Relaxed structures: LuSi on Ge(110)

The contact is strained to fit the semiconductor's face, in one or more orientations, and the learned potential PET-MAD chose the terminations. DFT then relaxed each cell, with the semiconductor's middle held.

A periodic cell with two interfaces (Ge99Lu41Si35), relaxed in r2SCAN:
175
Lattice="8.0266 0 0 0 11.3513 0 1.9965 2.7565 41.2513" pbc="T T T"
Ge 2.007 2.838 0
Ge 6.02 2.838 0
Ge 0 4.257 0
Ge 4.013 4.257 0
Ge 2.007 8.514 0
Ge 6.02 8.514 0
Ge 0 9.932 0
Ge 4.013 9.932 0
Ge 2.007 1.419 2.007
Ge 6.02 1.419 2.007
Ge 4.013 5.676 2.007
Ge 8.027 5.676 2.007
Ge 2.007 7.095 2.007
Ge 6.02 7.095 2.007
Ge 4.013 11.351 2.007
Ge 8.027 11.351 2.007
Ge 2.007 2.838 4.013
Ge 6.02 2.838 4.013
Ge 4.013 4.257 4.013
Ge 8.027 4.257 4.013
Ge 2.007 8.514 4.013
Ge 6.02 8.514 4.013
Ge 4.013 9.932 4.013
Ge 8.027 9.932 4.013
Ge 2.007 1.419 6.02
Ge 6.02 1.419 6.02
Ge 4.013 5.676 6.02
Ge 8.027 5.676 6.02
Ge 2.007 7.095 6.02
Ge 6.02 7.095 6.02
Ge 4.013 11.351 6.02
Ge 8.027 11.351 6.02
Ge 4.013 4.181 7.928
Ge 8.025 4.182 7.928
Ge 2.006 2.794 8.005
Ge 6.019 2.792 8.007
Ge 2.007 8.529 8.061
Ge 6.02 8.529 8.06
Ge 4.014 10.026 8.137
Ge 8.026 10.026 8.137
Ge 2.006 6.776 9.902
Ge 6.019 6.774 9.9
Ge 4.012 5.225 10.128
Ge 8.026 5.226 10.129
Ge 2.006 1.717 10.186
Ge 6.019 1.71 10.188
Ge 4.011 11.502 10.212
Ge 8.026 11.502 10.212
Ge 6.018 8.752 11.346
Ge 2.004 8.752 11.352
Lu 4.033 2.749 12.303
Lu 8.007 2.749 12.303
Lu 4.013 6.592 12.573
Lu 8.027 6.592 12.573
Lu 4.019 10.263 12.781
Lu 8.019 10.263 12.781
Si 2.006 4.643 13.432
Si 6.019 4.648 13.431
Ge 2.005 12.208 13.426
Si 6.019 12.198 13.486
Si 2.006 8.37 13.711
Si 6.019 8.369 13.707
Si 6.018 2.739 14.957
Si 2.005 2.757 14.987
Si 2.006 6.459 15.079
Si 6.019 6.465 15.085
Si 2.005 10.31 15.121
Si 6.019 10.328 15.1
Lu 4.016 4.586 15.654
Lu 8.021 4.586 15.653
Lu 4.013 12.252 15.688
Lu 8.023 12.252 15.688
Lu 4.014 8.396 15.764
Lu 8.024 8.396 15.764
Lu 2.004 2.728 17.905
Lu 6.018 2.727 17.902
Lu 2.004 6.499 17.948
Lu 6.018 6.5 17.948
Lu 2.004 10.294 17.964
Lu 6.018 10.295 17.961
Si 4.011 4.62 18.577
Si 8.023 4.621 18.577
Si 4.011 8.401 18.637
Si 8.024 8.401 18.636
Si 4.012 12.183 18.594
Si 8.022 12.183 18.595
Si 4.011 2.726 20.174
Si 8.024 2.726 20.174
Si 4.01 6.505 20.201
Si 8.025 6.505 20.201
Si 4.008 10.301 20.214
Si 8.027 10.301 20.215
Lu 2.003 4.614 20.838
Lu 6.017 4.611 20.836
Lu 2.003 12.191 20.846
Lu 2.003 8.405 20.88
Lu 6.017 8.404 20.888
Lu 6.017 12.191 20.853
Lu 4.012 2.733 23.07
Lu 8.019 2.733 23.07
Lu 4.012 6.55 23.097
Lu 8.019 6.55 23.097
Lu 4.019 10.262 23.131
Lu 8.012 10.262 23.131
Si 2.002 4.678 23.727
Si 6.015 4.669 23.732
Si 2.002 12.139 23.707
Si 6.015 12.14 23.724
Si 2.002 8.397 23.778
Si 6.015 8.404 23.809
Si 2.002 2.733 25.105
Si 6.016 2.721 25.138
Si 2.002 6.519 25.315
Si 6.016 6.507 25.309
Si 2.002 10.306 25.334
Si 6.016 10.323 25.406
Lu 3.986 12.242 26.036
Lu 8.045 12.242 26.036
Lu 4.008 4.568 26.071
Lu 8.022 4.568 26.071
Lu 3.991 8.403 26.216
Lu 8.04 8.404 26.217
Ge 2.001 2.836 27.497
Ge 6.016 2.592 27.561
Ge 3.989 6.382 28.239
Ge 8.039 6.382 28.24
Ge 3.236 10.559 28.345
Ge 8.792 10.56 28.347
Lu 6.014 10.55 28.431
Ge 6.014 7.741 28.632
Ge 2.001 7.84 28.554
Lu 6.015 4.853 29.344
Lu 3.932 13.194 29.349
Lu 8.096 13.194 29.349
Lu 2.001 4.896 29.449
Ge 3.987 10.08 30.945
Ge 8.04 10.08 30.946
Ge 2.001 8.558 30.993
Ge 6.014 8.602 31.011
Ge 6.014 2.428 31.27
Ge 2.001 2.548 31.345
Ge 4.056 4.08 31.299
Ge 7.972 4.079 31.3
Ge 1.999 7.087 33.086
Ge 6.012 7.088 33.107
Ge 4.006 5.622 33.217
Ge 8.018 5.622 33.217
Ge 4.006 11.227 33.186
Ge 8.02 11.227 33.186
Ge 6.013 12.599 33.349
Ge 1.999 12.603 33.355
Ge 1.997 2.757 35.231
Ge 6.01 2.757 35.231
Ge 4.003 4.175 35.231
Ge 8.017 4.175 35.231
Ge 1.997 8.432 35.231
Ge 6.01 8.432 35.231
Ge 4.003 9.851 35.231
Ge 8.017 9.851 35.231
Ge 4.003 5.594 37.238
Ge 8.017 5.594 37.238
Ge 1.997 7.013 37.238
Ge 6.01 7.013 37.238
Ge 4.003 11.27 37.238
Ge 8.017 11.27 37.238
Ge 1.997 12.689 37.238
Ge 6.01 12.689 37.238
Ge 1.997 2.757 39.245
Ge 6.01 2.757 39.245
Ge 4.003 4.175 39.245
Ge 8.017 4.175 39.245
Ge 1.997 8.432 39.245
Ge 6.01 8.432 39.245
Ge 4.003 9.851 39.245
Ge 8.017 9.851 39.245

A periodic cell with two interfaces (Ge100Lu36Si24), relaxed in r2SCAN:
160
Lattice="0 5.6757 0 -16.0532 0 0 -4.9666 -3.5316 37.7827" pbc="T T T"
Ge -14.047 2.838 0
Ge -10.033 2.838 0
Ge -6.02 2.838 0
Ge -2.007 2.838 0
Ge -12.04 4.257 0
Ge -8.027 4.257 0
Ge -4.013 4.257 0
Ge 0 4.257 0
Ge -16.053 0 2.007
Ge -12.04 0 2.007
Ge -8.027 0 2.007
Ge -4.013 0 2.007
Ge -14.047 1.419 2.007
Ge -10.033 1.419 2.007
Ge -6.02 1.419 2.007
Ge -2.007 1.419 2.007
Ge -14.047 2.838 4.013
Ge -10.033 2.838 4.013
Ge -6.02 2.838 4.013
Ge -2.007 2.838 4.013
Ge -16.053 4.257 4.013
Ge -12.04 4.257 4.013
Ge -8.027 4.257 4.013
Ge -4.013 4.257 4.013
Ge -16.053 0 6.02
Ge -12.04 0 6.02
Ge -8.027 0 6.02
Ge -4.013 0 6.02
Ge -14.047 1.419 6.02
Ge -10.033 1.419 6.02
Ge -6.02 1.419 6.02
Ge -2.007 1.419 6.02
Ge -10.63 3.465 7.263
Ge -2.194 3.009 7.909
Ge -8.348 4.232 7.972
Ge -6.185 2.777 8.083
Ge -15.981 4.287 8.09
Ge -4.367 4.437 8.053
Ge -14.333 2.389 8.329
Ge -11.616 0.456 9.19
Ge -12.027 3.341 9.248
Lu -2.451 -0.596 9.869
Ge -15.661 0.342 9.913
Ge -9.074 -0.285 10.058
Ge -5.294 1.551 10.179
Ge -2.705 2.158 10.223
Lu -9.281 2.479 10.22
Lu -13.455 1.926 11.185
Lu -11.354 -0.833 11.739
Ge -14.221 -0.766 12.017
Ge -6.977 2.845 11.976
Ge -17.326 3.438 11.969
Lu -6.852 0.023 12.126
Ge -3.997 0.132 12.233
Lu -17.147 0.663 12.456
Ge -10.947 1.946 12.568
Lu -4.16 3.074 12.588
Ge -15.033 2.881 13.332
Ge -9.28 3.704 13.319
Lu -14.724 0.298 14.743
Lu -9.552 0.492 14.749
Lu -12.183 3.153 14.822
Lu -6.85 3.167 14.842
Lu -4.13 0.392 14.907
Lu -17.485 3.245 14.872
Si -17.44 0.382 15.498
Si -6.846 0.355 15.546
Si -4.144 3.192 15.543
Si -12.156 0.299 15.682
Si -14.811 3.188 15.769
Si -9.495 3.252 15.762
Si -2.8 -1.057 17.096
Si -8.149 -0.996 17.125
Si -16.176 1.726 17.12
Si -10.835 1.776 17.132
Si -5.48 1.794 17.115
Si -13.478 -1.074 17.183
Lu -16.184 -1.083 17.829
Lu -5.472 -1.038 17.831
Lu -2.8 1.771 17.826
Lu -10.819 -1.038 17.908
Lu -13.495 1.74 17.885
Lu -8.138 1.806 17.861
Lu -13.49 -1.076 20.045
Lu -2.813 -1.051 19.987
Lu -8.14 -1.042 20.025
Lu -16.189 1.765 19.998
Lu -10.823 1.781 20.039
Lu -5.475 1.782 20.014
Si -16.186 -1.078 20.679
Si -5.476 -1.045 20.738
Si -10.818 -1.06 20.776
Si -13.508 1.774 20.78
Si -8.139 1.801 20.784
Si -2.803 1.781 20.757
Si -14.89 0.354 22.091
Si -9.501 0.364 22.142
Si -17.478 3.229 22.114
Si -4.175 0.362 22.182
Si -12.139 3.168 22.169
Si -6.769 3.189 22.185
Lu -17.592 0.313 23.148
Lu -12.246 0.256 23.194
Lu -6.876 0.311 23.198
Lu -14.802 3.223 23.21
Lu -9.417 3.253 23.202
Lu -4.035 3.29 23.153
Ge -15.076 0.536 24.438
Ge -9.782 0.664 24.501
Ge -17.403 2.916 24.491
Ge -4.424 0.789 24.644
Ge -11.919 2.825 24.572
Ge -6.404 2.834 24.58
Ge -8.089 -1.079 25.525
Ge -13.529 -1.111 25.634
Ge -18.8 -0.87 25.55
Lu -10.794 -1.129 26.59
Lu -5.478 -1.023 26.647
Lu -16.214 -0.936 26.592
Lu -8.104 1.658 26.618
Lu -13.773 1.78 26.59
Ge -10.899 1.695 26.975
Ge -5.04 1.863 27.461
Ge -19.017 -2.276 27.654
Ge -16.778 2.105 27.653
Ge -8.161 -1.649 27.975
Ge -12.239 -2.571 28.648
Ge -14.802 0.249 28.819
Ge -14.829 -2.214 29.098
Ge -8.864 1.057 29.533
Ge -19 -0.767 29.681
Ge -10.761 -0.723 29.72
Ge -17.029 0.782 29.737
Ge -4.869 0.794 29.679
Ge -6.965 -0.514 29.811
Ge -12.625 0.861 29.766
Ge -19.013 -2.113 31.763
Ge -15 -2.113 31.763
Ge -10.987 -2.113 31.763
Ge -6.973 -2.113 31.763
Ge -17.007 2.144 31.763
Ge -12.993 2.144 31.763
Ge -8.98 2.144 31.763
Ge -4.967 2.144 31.763
Ge -19.013 -0.694 33.769
Ge -15 -0.694 33.769
Ge -10.987 -0.694 33.769
Ge -6.973 -0.694 33.769
Ge -17.007 0.725 33.769
Ge -12.993 0.725 33.769
Ge -8.98 0.725 33.769
Ge -4.967 0.725 33.769
Ge -19.013 -2.113 35.776
Ge -15 -2.113 35.776
Ge -10.987 -2.113 35.776
Ge -6.973 -2.113 35.776
Ge -17.007 2.144 35.776
Ge -12.993 2.144 35.776
Ge -8.98 2.144 35.776
Ge -4.967 2.144 35.776
